Relaxed structures: R-3m KPrTe2(0001) on F-43m GaAs(111)B

6 cells of KPrTe2(0001) on 8 of GaAs(111)B, with [1-100] along [10-1]; the film is strained by −0.3% and −0.3% in the plane and +0.3% along its normal. The learned potential PET-MAD placed the film on the substrate, for up to three pairs of terminations. DFT then relaxed up to 6 Å on each side of the interface, with the rest of the substrate held and the rest of the film rigid, and the same atoms of each slab alone.

The interface (56 As, 56 Ga, 18 K, 18 Pr and 36 Te atoms), relaxed in r2SCAN+rVV10:
184
Lattice="7.9899 0 0 0 13.8389 0 0 0 60.48" pbc="T T F"
Ga 3.992 2.481 7.199
Ga 2.153 5.671 7.195
Ga 5.836 5.673 7.199
Ga 7.987 9.4 7.199
Ga 1.841 12.592 7.199
Ga 6.148 12.59 7.195
As 7.987 0.291 7.283
As 1.741 3.31 7.28
As 6.244 3.308 7.281
As 0 6.915 7.343
As 3.992 7.21 7.283
As 2.249 10.227 7.281
As 5.736 10.229 7.28
As 3.995 13.834 7.343
Ga 0.002 0.004 9.764
Ga 3.998 -0.001 9.839
Ga 1.993 3.455 9.761
Ga 5.999 3.454 9.764
Ga 0.003 6.918 9.839
Ga 3.997 6.924 9.764
Ga 2.004 10.374 9.764
Ga 5.988 10.374 9.761
As 1.993 1.155 10.628
As 6.001 1.155 10.629
As 0.002 4.604 10.628
As 3.996 4.611 10.618
As 2.006 8.074 10.629
As 5.988 8.075 10.628
As 0.001 11.53 10.618
As 3.997 11.524 10.628
Ga 1.998 1.153 13.065
Ga 5.992 1.153 13.065
Ga 0 4.613 13.065
Ga 3.995 4.613 13.065
Ga 1.998 8.073 13.065
Ga 5.992 8.073 13.065
Ga 0 11.532 13.065
Ga 3.995 11.532 13.065
As 0 2.307 13.881
As 3.995 2.307 13.881
As 1.998 5.766 13.881
As 5.992 5.766 13.881
As 0 9.226 13.881
As 3.995 9.226 13.881
As 1.998 12.686 13.881
As 5.992 12.686 13.881
Ga 0 2.307 16.327
Ga 3.995 2.307 16.327
Ga 1.998 5.766 16.327
Ga 5.992 5.766 16.327
Ga 0 9.226 16.327
Ga 3.995 9.226 16.327
Ga 1.998 12.686 16.327
Ga 5.992 12.686 16.327
As 0 0 17.143
As 3.995 0 17.143
As 1.998 3.46 17.143
As 5.992 3.46 17.143
As 0 6.919 17.143
As 3.995 6.919 17.143
As 1.998 10.379 17.143
As 5.992 10.379 17.143
Ga 0 0 19.589
Ga 3.995 0 19.589
Ga 1.998 3.46 19.589
Ga 5.992 3.46 19.589
Ga 0 6.919 19.589
Ga 3.995 6.919 19.589
Ga 1.998 10.379 19.589
Ga 5.992 10.379 19.589
As 1.998 1.153 20.404
As 5.992 1.153 20.404
As 0 4.613 20.404
As 3.995 4.613 20.404
As 1.998 8.073 20.404
As 5.992 8.073 20.404
As 0 11.532 20.404
As 3.995 11.532 20.404
Ga 1.998 1.153 22.851
Ga 5.992 1.153 22.851
Ga 0 4.613 22.851
Ga 3.995 4.613 22.851
Ga 1.998 8.073 22.851
Ga 5.992 8.073 22.851
Ga 0 11.532 22.851
Ga 3.995 11.532 22.851
As 0.003 2.305 23.616
As 1.998 5.764 23.621
As 5.991 5.771 23.611
As 3.996 9.225 23.603
As 1.994 12.69 23.598
As 5.994 12.684 23.602
As 3.995 2.308 23.83
As 7.986 9.228 23.839
Ga 0.014 2.168 26.031
Ga 2.073 5.818 26.043
Ga 5.917 5.834 26.027
Ga 3.994 9.165 26.014
Ga 6.075 12.69 26.012
Ga 1.88 12.784 26.006
Ga 4.018 2.291 26.421
Ga 7.975 9.259 26.447
As 2.14 10.518 26.944
As 4.008 13.668 26.945
As 1.845 3.529 27.033
As 6.163 3.541 26.954
As 7.989 6.766 27.02
As 3.997 6.956 27.042
As 5.837 10.456 27.031
As 7.933 13.815 27.072
Ga 7.933 4.621 28.523
Ga 4.022 11.551 28.494
K 4.172 4.653 29.222
K 2.002 0.695 29.31
K 1.985 8.393 29.268
Te 7.723 4.634 31.208
Te 3.696 11.553 31.187
Te 7.628 0.027 31.488
Te 3.738 2.343 31.543
Te 7.638 9.24 31.454
Te 3.739 6.92 31.581
Pr 0.965 11.551 33.146
Pr 5.054 0.032 33.208
Pr 1.041 2.272 33.211
Pr 1.039 6.996 33.216
Pr 5.061 9.237 33.201
Pr 5.007 4.628 33.288
Te 2.369 0.02 34.99
Te 6.364 2.326 34.99
Te 2.369 4.632 34.99
Te 6.364 6.939 34.99
Te 2.369 9.245 34.99
Te 6.364 11.552 34.99
K 7.695 0.02 37.272
K 3.701 2.326 37.272
K 7.695 4.632 37.272
K 3.701 6.939 37.272
K 7.695 9.245 37.272
K 3.701 11.552 37.272
Te 5.032 0.02 39.555
Te 1.037 2.326 39.555
Te 5.032 4.632 39.555
Te 1.037 6.939 39.555
Te 5.032 9.245 39.555
Te 1.037 11.552 39.555
Pr 2.369 0.02 41.345
Pr 6.364 2.326 41.345
Pr 2.369 4.632 41.345
Pr 6.364 6.939 41.345
Pr 2.369 9.245 41.345
Pr 6.364 11.552 41.345
Te 7.695 0.02 43.134
Te 3.701 2.326 43.134
Te 7.695 4.632 43.134
Te 3.701 6.939 43.134
Te 7.695 9.245 43.134
Te 3.701 11.552 43.134
K 5.032 0.02 45.417
K 1.037 2.326 45.417
K 5.032 4.632 45.417
K 1.037 6.939 45.417
K 5.032 9.245 45.417
K 1.037 11.552 45.417
Te 2.369 0.02 47.7
Te 6.364 2.326 47.7
Te 2.369 4.632 47.7
Te 6.364 6.939 47.7
Te 2.369 9.245 47.7
Te 6.364 11.552 47.7
Pr 7.676 0.016 49.509
Pr 3.724 2.323 49.501
Pr 7.676 4.629 49.509
Pr 3.724 6.936 49.501
Pr 7.676 9.242 49.509
Pr 3.724 11.549 49.501
Te 5.061 0.019 51.307
Te 1.016 2.323 51.33
Te 5.061 4.632 51.307
Te 1.016 6.936 51.33
Te 5.061 9.245 51.307
Te 1.016 11.549 51.33
K 2.393 0.014 53.25
K 2.393 4.627 53.25
K 2.393 9.24 53.25

The strained slab of R-3m KPrTe2(0001) alone (18 K, 18 Pr and 36 Te atoms), relaxed in r2SCAN+rVV10:
72
Lattice="7.9899 0 0 0 13.8389 0 0 0 38.4" pbc="T T F"
K 5.155 4.638 7.263
K 2.33 0.102 7.419
K 2.33 9.169 7.42
Te 7.656 0.024 9.329
Te 3.733 2.372 9.325
Te 7.719 4.633 9.338
Te 3.733 6.897 9.326
Te 7.655 9.244 9.329
Te 3.717 11.554 9.297
Pr 5.046 0.023 11.118
Pr 1.028 2.329 11.1
Pr 1.028 6.937 11.1
Pr 5.046 9.244 11.118
Pr 1.016 11.553 11.11
Pr 5.066 4.633 11.202
Te 2.375 0.02 12.915
Te 6.37 2.327 12.915
Te 2.375 4.633 12.915
Te 6.37 6.94 12.915
Te 2.375 9.246 12.915
Te 6.37 11.553 12.915
K 7.702 0.02 15.197
K 3.707 2.327 15.197
K 7.702 4.633 15.197
K 3.707 6.94 15.197
K 7.702 9.246 15.197
K 3.707 11.553 15.197
Te 5.038 0.02 17.48
Te 1.043 2.327 17.48
Te 5.038 4.633 17.48
Te 1.043 6.94 17.48
Te 5.038 9.246 17.48
Te 1.043 11.553 17.48
Pr 2.375 0.02 19.27
Pr 6.37 2.327 19.27
Pr 2.375 4.633 19.27
Pr 6.37 6.94 19.27
Pr 2.375 9.246 19.27
Pr 6.37 11.553 19.27
Te 7.702 0.02 21.059
Te 3.707 2.327 21.059
Te 7.702 4.633 21.059
Te 3.707 6.94 21.059
Te 7.702 9.246 21.059
Te 3.707 11.553 21.059
K 5.038 0.02 23.342
K 1.043 2.327 23.342
K 5.038 4.633 23.342
K 1.043 6.94 23.342
K 5.038 9.246 23.342
K 1.043 11.553 23.342
Te 2.375 0.02 25.625
Te 6.37 2.327 25.625
Te 2.375 4.633 25.625
Te 6.37 6.94 25.625
Te 2.375 9.246 25.625
Te 6.37 11.553 25.625
Pr 7.682 0.017 27.434
Pr 3.73 2.324 27.426
Pr 7.682 4.63 27.434
Pr 3.73 6.937 27.426
Pr 7.682 9.242 27.434
Pr 3.73 11.55 27.426
Te 5.067 0.02 29.232
Te 5.067 4.633 29.232
Te 5.067 9.246 29.232
Te 1.023 2.324 29.255
Te 1.023 6.937 29.255
Te 1.023 11.55 29.255
K 2.399 0.015 31.175
K 2.399 4.628 31.175
K 2.399 9.241 31.175

The interface (56 As, 56 Ga, 18 K, 18 Pr and 36 Te atoms), relaxed in r2SCAN+rVV10:
184
Lattice="7.9899 0 0 0 13.8389 0 0 0 64" pbc="T T F"
As 5.987 5.761 7.485
As 1.992 12.681 7.485
Ga 5.987 3.704 9.044
Ga 1.992 10.624 9.044
Ga 4.208 6.794 9.052
Ga 7.767 6.79 9.054
Ga 0.213 13.713 9.052
Ga 3.772 13.71 9.054
As 5.984 1.148 9.572
As 1.989 8.068 9.572
Ga 1.994 3.463 9.927
Ga 5.989 10.382 9.927
As 1.994 1.129 10.192
As 4.017 4.624 10.195
As 7.96 4.619 10.192
As 5.988 8.049 10.192
As 0.022 11.543 10.195
As 3.965 11.538 10.192
Ga 5.992 1.155 12.29
Ga 1.997 8.075 12.29
Ga 1.997 1.166 12.613
Ga 0.011 4.606 12.613
Ga 3.985 4.607 12.617
Ga 5.992 8.085 12.613
Ga 4.006 11.526 12.613
Ga 7.98 11.526 12.617
As 0 2.307 13.348
As 3.995 2.307 13.348
As 1.998 5.766 13.348
As 5.992 5.766 13.348
As 0 9.226 13.348
As 3.995 9.226 13.348
As 1.998 12.686 13.348
As 5.992 12.686 13.348
Ga 0 2.307 15.794
Ga 3.995 2.307 15.794
Ga 1.998 5.766 15.794
Ga 5.992 5.766 15.794
Ga 0 9.226 15.794
Ga 3.995 9.226 15.794
Ga 1.998 12.686 15.794
Ga 5.992 12.686 15.794
As 0 0 16.61
As 3.995 0 16.61
As 1.998 3.46 16.61
As 5.992 3.46 16.61
As 0 6.919 16.61
As 3.995 6.919 16.61
As 1.998 10.379 16.61
As 5.992 10.379 16.61
Ga 0 0 19.056
Ga 3.995 0 19.056
Ga 1.998 3.46 19.056
Ga 5.992 3.46 19.056
Ga 0 6.919 19.056
Ga 3.995 6.919 19.056
Ga 1.998 10.379 19.056
Ga 5.992 10.379 19.056
As 1.998 1.153 19.871
As 5.992 1.153 19.871
As 0 4.613 19.871
As 3.995 4.613 19.871
As 1.998 8.073 19.871
As 5.992 8.073 19.871
As 0 11.532 19.871
As 3.995 11.532 19.871
Ga 1.998 1.153 22.318
Ga 5.992 1.153 22.318
Ga 0 4.613 22.318
Ga 3.995 4.613 22.318
Ga 1.998 8.073 22.318
Ga 5.992 8.073 22.318
Ga 0 11.532 22.318
Ga 3.995 11.532 22.318
As 0 2.307 23.133
As 3.995 2.307 23.133
As 1.998 5.766 23.133
As 5.992 5.766 23.133
As 0 9.226 23.133
As 3.995 9.226 23.133
As 1.998 12.686 23.133
As 5.992 12.686 23.133
Ga 4.002 2.31 25.595
Ga 7.982 2.301 25.585
Ga 2.028 5.785 25.582
Ga 5.973 5.776 25.584
Ga 0.001 9.23 25.59
Ga 4.003 9.201 25.585
Ga 1.994 12.704 25.586
Ga 6 12.697 25.584
As 7.988 0.004 26.354
As 1.981 3.481 26.389
As 6.008 3.48 26.431
As 0.004 6.896 26.389
As 4.005 6.922 26.408
As 2.026 10.393 26.396
As 5.973 10.392 26.414
As 4 13.825 26.435
Ga 7.984 0.039 28.772
Ga 4.013 0.495 28.84
Ga 5.558 3.232 28.832
Ga 2.437 3.265 28.769
Ga 0.004 7.407 28.768
Ga 1.593 10.13 28.779
Ga 6.414 10.121 28.805
Ga 4.029 6.901 28.853
As 1.922 1.17 29.845
As 0.013 11.619 29.838
As 6.079 1.137 29.919
As 2.07 8.028 29.872
As 5.964 8.033 29.931
As 3.983 4.688 29.956
K 0.66 4.681 32.388
K 0.343 9.324 32.489
K 0.378 0.019 32.562
Te 1.8 2.373 34.638
Te 5.804 4.681 34.596
Te 1.799 6.992 34.629
Te 5.742 0.065 34.662
Te 5.748 9.295 34.662
Te 1.795 11.59 34.653
Pr 3.12 0.066 36.407
Pr 7.098 2.38 36.389
Pr 3.148 4.682 36.379
Pr 7.101 6.981 36.388
Pr 3.122 9.29 36.406
Pr 7.095 11.598 36.405
Te 0.453 0.067 38.215
Te 4.448 2.373 38.215
Te 0.453 4.68 38.215
Te 4.448 6.986 38.215
Te 0.453 9.293 38.215
Te 4.448 11.599 38.215
K 5.78 0.067 40.498
K 1.785 2.373 40.498
K 5.78 4.68 40.498
K 1.785 6.986 40.498
K 5.78 9.293 40.498
K 1.785 11.599 40.498
Te 3.116 0.067 42.78
Te 7.111 2.373 42.78
Te 3.116 4.68 42.78
Te 7.111 6.986 42.78
Te 3.116 9.293 42.78
Te 7.111 11.599 42.78
Pr 0.453 0.067 44.57
Pr 4.448 2.373 44.57
Pr 0.453 4.68 44.57
Pr 4.448 6.986 44.57
Pr 0.453 9.293 44.57
Pr 4.448 11.599 44.57
Te 5.78 0.067 46.36
Te 1.785 2.373 46.36
Te 5.78 4.68 46.36
Te 1.785 6.986 46.36
Te 5.78 9.293 46.36
Te 1.785 11.599 46.36
K 3.116 0.067 48.642
K 7.111 2.373 48.642
K 3.116 4.68 48.642
K 7.111 6.986 48.642
K 3.116 9.293 48.642
K 7.111 11.599 48.642
Te 0.453 0.067 50.925
Te 4.448 2.373 50.925
Te 0.453 4.68 50.925
Te 4.448 6.986 50.925
Te 0.453 9.293 50.925
Te 4.448 11.599 50.925
Pr 5.76 0.063 52.734
Pr 1.808 2.371 52.727
Pr 5.76 4.676 52.734
Pr 1.808 6.984 52.727
Pr 5.76 9.289 52.734
Pr 1.808 11.597 52.727
Te 3.145 0.067 54.532
Te 3.145 4.679 54.532
Te 3.145 9.292 54.532
Te 7.09 2.37 54.555
Te 7.09 6.983 54.555
Te 7.09 11.596 54.555
K 0.477 0.061 56.475
K 0.477 4.674 56.475
K 0.477 9.287 56.475
